Relaxed surfaces of WSSe (P-6m2)

Miller indices refer to the conventional cell with roughly a = 3.2 Å, c = 38.5 Å. A slab's termination, or an adsorbate's site, needn't be the most stable one. Unless it was free, the lattice is the bulk crystal's, which may come from another functional.

A (0001) slab (6 S, 6 Se and 6 W atoms), relaxed in r2SCAN+rVV10 with the first 12 atoms held:
18
Lattice="3.2321 0 0 -1.6161 2.7991 0 0 0 50.1179" pbc="T T F"
S 0 1.866 13.566
W 1.616 0.933 15.108
S 0 1.866 16.65
Se 1.616 0.933 19.83
W 0 1.866 21.52
Se 1.616 0.933 23.211
Se 0 1.866 26.467
W 1.616 0.933 28.157
Se 0 1.866 29.847
Se 1.616 0.933 33.103
W 0 1.866 34.794
Se 1.616 0.933 36.484
S 1.616 0.933 7.37
W 0 1.866 8.912
S 1.616 0.933 10.454
S 0 1.866 39.664
W 1.616 0.933 41.206
S 0 1.866 42.748

A (11-20) slab (48 S, 48 Se and 48 W atoms), relaxed in r2SCAN+rVV10:
144
Lattice="5.5982 0 0 0 38.4902 0 0 0 26.0525" pbc="T T F"
Se 3.778 10.842 7.007
Se 3.77 14.411 6.979
Se 1.792 17.455 6.979
Se 1.792 21.035 6.979
Se 3.77 24.08 6.979
Se 3.778 27.648 7.007
S 3.718 1.582 7.404
S 1.877 4.632 7.411
S 1.878 7.792 7.386
S 1.878 30.698 7.386
S 1.877 33.858 7.411
S 3.718 36.908 7.404
W 2.345 12.629 7.632
W 3.206 19.245 7.627
W 2.345 25.861 7.632
W 2.13 0 7.784
W 3.467 6.216 7.779
W 3.467 32.275 7.779
W 4.789 12.638 8.744
W 0.778 19.245 8.74
W 4.789 25.852 8.744
Se 0.941 10.9 8.885
Se 0.942 14.376 8.862
Se 4.622 17.51 8.864
Se 4.622 20.98 8.864
Se 0.942 24.114 8.862
Se 0.941 27.59 8.885
W 4.77 0 8.974
W 0.827 6.223 8.971
W 0.827 32.267 8.971
S 0.917 1.607 9.098
S 4.679 4.617 9.103
S 4.679 7.83 9.085
S 4.679 30.66 9.085
S 4.679 33.873 9.103
S 0.917 36.883 9.098
Se 3.793 11.056 10.506
W 1.812 12.648 10.529
Se 3.794 14.24 10.492
Se 1.771 17.654 10.497
W 3.754 19.245 10.525
Se 1.771 20.836 10.497
Se 3.794 24.25 10.492
W 1.812 25.842 10.529
Se 3.793 27.434 10.506
S 3.767 1.509 10.618
S 1.83 4.723 10.622
S 1.829 7.741 10.609
S 1.829 30.749 10.609
S 1.83 33.767 10.622
S 3.767 36.981 10.618
W 1.849 0 10.655
W 3.747 6.232 10.652
W 3.747 32.259 10.652
W 4.712 0 12.243
W 0.884 6.237 12.242
S 4.633 7.798 12.247
Se 0.983 10.954 12.206
W 4.735 12.655 12.244
Se 0.986 14.354 12.199
Se 4.58 17.545 12.199
W 0.83 19.245 12.245
Se 4.58 20.945 12.199
Se 0.986 24.136 12.199
W 4.735 25.835 12.244
Se 0.983 27.536 12.206
S 4.633 30.692 12.247
W 0.884 32.253 12.242
S 0.961 1.561 12.252
S 4.636 4.676 12.253
S 4.636 33.814 12.253
S 0.961 36.929 12.252
W 1.913 0 13.81
S 3.76 1.561 13.801
S 1.837 4.676 13.799
W 3.683 6.237 13.811
S 1.834 7.798 13.805
Se 3.782 10.954 13.847
W 1.936 12.655 13.808
W 3.629 19.245 13.808
W 1.936 25.835 13.808
Se 3.782 27.536 13.847
S 1.834 30.692 13.805
W 3.683 32.253 13.811
S 1.837 33.814 13.799
S 3.76 36.929 13.801
Se 3.785 14.354 13.854
Se 1.781 17.545 13.853
Se 1.781 20.945 13.853
Se 3.785 24.136 13.854
W 4.648 0 15.398
S 0.967 1.509 15.434
S 4.629 4.723 15.431
W 0.948 6.232 15.4
S 4.628 7.741 15.443
S 4.628 30.749 15.443
W 0.948 32.259 15.4
S 4.629 33.767 15.431
S 0.967 36.981 15.434
Se 0.994 11.056 15.546
W 4.611 12.648 15.523
W 0.955 19.245 15.527
W 4.611 25.842 15.523
Se 0.994 27.434 15.546
Se 0.995 14.24 15.561
Se 4.57 17.654 15.556
Se 4.57 20.836 15.556
Se 0.995 24.25 15.561
S 1.88 4.617 16.949
S 1.88 33.873 16.949
S 3.716 1.607 16.955
S 1.879 7.83 16.968
S 1.879 30.66 16.968
S 3.716 36.883 16.955
W 1.971 0 17.079
W 3.626 6.223 17.082
W 3.626 32.267 17.082
Se 3.74 10.9 17.168
Se 3.741 14.376 17.191
Se 1.823 17.51 17.188
Se 1.823 20.98 17.188
Se 3.741 24.114 17.191
Se 3.74 27.59 17.168
W 1.989 12.638 17.308
W 3.577 19.245 17.312
W 1.989 25.852 17.308
W 4.93 0 18.268
W 0.668 6.216 18.273
W 0.668 32.275 18.273
W 5.144 12.629 18.421
W 0.407 19.245 18.425
W 5.144 25.861 18.421
S 0.919 1.582 18.648
S 4.677 4.632 18.641
S 4.677 33.858 18.641
S 0.919 36.908 18.648
S 4.677 7.792 18.666
S 4.677 30.698 18.666
Se 0.979 10.842 19.046
Se 0.979 27.648 19.046
Se 0.971 14.411 19.074
Se 4.591 17.455 19.073
Se 4.591 21.035 19.073
Se 0.971 24.08 19.074

A (0001) slab (6 S, 6 Se and 6 W atoms), relaxed in r2SCAN+rVV10 with the first 12 atoms held:
18
Lattice="3.2321 0 0 -1.6161 2.7991 0 0 0 49.9742" pbc="T T F"
Se 1.616 0.933 14.007
W 0 1.866 15.697
Se 1.616 0.933 17.387
S 0 1.866 20.567
W 1.616 0.933 22.109
S 0 1.866 23.651
S 1.616 0.933 26.764
W 0 1.866 28.305
S 1.616 0.933 29.847
S 0 1.866 32.96
W 1.616 0.933 34.502
S 0 1.866 36.044
Se 0 1.866 7.366
W 1.616 0.933 9.055
Se 0 1.866 10.745
Se 1.616 0.933 39.229
W 0 1.866 40.919
Se 1.616 0.933 42.607

A (1 0 -1 15) slab (36 S, 36 Se and 36 W atoms), relaxed in r2SCAN+rVV10 with the first 36 atoms held:
108
Lattice="3.2321 0 0 1.6161 56.9595 0 0 0 25.3285" pbc="T T F"
Se 3.232 1.876 11.153
S 3.232 40.099 11.426
Se 1.616 21.162 11.48
W 1.616 51.518 11.455
Se 1.616 11.175 11.632
W 1.616 13.693 11.617
S 1.616 49.1 11.58
W 1.616 3.706 11.768
Se 1.616 6.223 11.753
W 3.232 32.827 11.778
S 1.616 44.246 11.807
S 3.232 30.409 11.902
W 1.616 41.828 11.932
S 3.232 53.248 11.962
W 3.232 22.992 12.095
Se 3.232 25.509 12.08
Se 3.232 15.523 12.232
S 1.616 34.557 12.284
Se 3.232 56.772 13.044
S 1.616 38.035 13.317
W 3.232 49.454 13.347
Se 3.232 19.098 13.371
Se 3.232 9.111 13.523
W 3.232 11.629 13.508
S 3.232 47.037 13.471
Se 3.232 4.16 13.645
W 3.232 1.642 13.66
W 1.616 30.764 13.669
S 3.232 42.183 13.699
S 1.616 28.346 13.793
W 3.232 39.765 13.823
S 1.616 51.184 13.853
W 1.616 20.928 13.987
Se 1.616 23.446 13.972
Se 1.616 13.459 14.124
S 3.232 32.493 14.175
Se 1.616 9.723 6.637
S 1.616 47.386 6.858
Se 3.232 29.011 6.971
S 1.616 0.082 7.326
Se 3.232 6.199 7.276
Se 3.232 19.632 7.474
Se 1.616 25.486 7.601
S 1.616 38.325 7.609
S 3.232 44.138 7.614
Se 1.616 15.473 7.762
S 1.616 53.151 7.777
W 1.616 55.471 7.899
W 1.616 17.902 8.043
W 1.616 7.936 8.066
S 3.232 34.453 8.098
W 3.232 36.77 8.22
W 1.616 45.796 8.256
W 3.232 27.22 8.397
Se 1.616 4.016 9.247
S 1.616 42.099 9.544
Se 3.232 23.303 9.573
W 3.232 53.51 9.578
Se 3.232 13.307 9.711
W 3.232 15.839 9.708
S 3.232 51.113 9.697
W 3.232 5.851 9.856
Se 3.232 8.447 9.891
W 1.616 34.815 9.9
S 1.616 32.42 10.02
S 3.232 46.292 9.954
W 3.232 43.818 10.069
S 1.616 55.291 10.149
W 1.616 25.137 10.183
Se 1.616 27.735 10.222
Se 1.616 17.728 10.408
S 3.232 36.6 10.47
Se 1.616 54.565 14.866
S 3.232 35.991 15.129
Se 1.616 16.893 15.194
W 1.616 47.465 15.21
S 1.616 44.993 15.326
Se 1.616 6.888 15.387
W 1.616 9.484 15.42
W 3.232 28.771 15.532
Se 1.616 2.03 15.565
S 3.232 26.3 15.647
S 1.616 40.172 15.581
W 3.232 56.457 15.568
W 1.616 37.775 15.701
S 3.232 49.184 15.734
W 3.232 18.781 15.895
Se 3.232 21.314 15.891
Se 3.232 11.318 16.03
S 1.616 30.49 16.057
W 3.232 45.488 17.024
W 3.232 7.4 17.212
W 1.616 54.402 17.231
W 1.616 26.791 17.347
W 3.232 35.824 17.379
S 3.232 38.14 17.502
Se 1.616 56.827 17.516
W 1.616 16.72 17.559
S 1.616 47.147 17.665
Se 1.616 19.148 17.841
Se 3.232 52.688 17.844
Se 1.616 9.138 18.001
S 3.232 28.452 17.986
S 1.616 34.273 18.004
Se 3.232 14.993 18.137
S 3.232 43.899 18.422
Se 3.232 5.613 18.64
S 1.616 25.199 18.743

A (10-18) slab (30 S, 30 Se and 30 W atoms), relaxed in r2SCAN+rVV10 with the first 30 atoms held:
90
Lattice="3.2321 0 0 0 44.5302 0 0 0 26.0787" pbc="T T F"
Se 0 0.053 11.326
S 0 40.897 11.34
W 1.616 1.983 11.37
Se 0 7.666 11.438
W 1.616 39.094 11.371
S 0 33.664 11.45
S 1.616 36.823 12.209
S 1.616 29.591 12.319
W 0 31.393 12.288
Se 1.616 18.671 12.443
W 0 24.16 12.398
S 1.616 25.962 12.367
Se 0 2.975 13.026
W 1.616 8.658 13.094
Se 0 10.589 13.138
Se 0 14.341 13.162
W 1.616 16.272 13.206
S 0 21.889 13.235
Se 1.616 43.176 13.746
W 0 0.576 13.789
W 0 37.687 13.791
S 1.616 39.489 13.76
Se 1.616 6.259 13.857
S 1.616 32.256 13.87
S 0 35.416 14.628
S 0 28.183 14.738
W 1.616 29.985 14.707
W 1.616 22.753 14.817
S 0 24.554 14.786
Se 0 17.263 14.862
Se 1.616 20.446 6.5
S 1.616 28.159 6.775
Se 0 4.602 7.06
Se 0 12.955 7.313
S 1.616 39.615 7.425
S 1.616 32.299 7.48
W 0 34.029 7.682
W 0 26.861 7.83
Se 0 17.288 8.176
W 1.616 11.5 8.406
W 1.616 19.182 8.407
S 0 24.613 8.401
Se 1.616 1.49 8.807
Se 1.616 9.107 8.911
S 1.616 42.242 8.898
W 0 3.389 9
W 0 40.469 8.976
S 1.616 35.085 9.062
S 0 38.212 9.811
S 0 30.97 9.924
W 1.616 32.774 9.888
Se 0 20.229 9.99
W 1.616 25.507 10.011
S 0 27.378 10.027
Se 1.616 4.463 10.562
W 0 10.078 10.641
Se 1.616 12.096 10.702
Se 1.616 15.816 10.705
W 0 17.746 10.741
S 1.616 23.262 10.839
Se 1.616 1.501 15.496
W 0 7.176 15.56
Se 1.616 9.107 15.598
Se 1.616 12.832 15.599
S 1.616 20.423 15.624
W 0 14.851 15.659
Se 0 41.607 16.14
W 1.616 36.297 16.192
S 0 38.099 16.159
Se 0 4.689 16.304
S 0 30.877 16.263
W 1.616 43.62 16.254
S 1.616 33.986 17.011
W 0 21.382 17.11
W 0 28.627 17.102
S 1.616 26.866 17.218
S 1.616 23.155 17.252
Se 1.616 15.826 17.387
W 1.616 5.73 17.891
W 1.616 13.436 17.893
Se 0 0.035 18
Se 0 7.625 18.124
W 0 35.035 18.397
W 0 42.167 18.444
S 1.616 29.498 18.649
S 1.616 36.764 18.601
S 0 20.252 18.903
Se 0 11.995 19.005
Se 1.616 40.727 19.56
Se 1.616 4.465 19.795
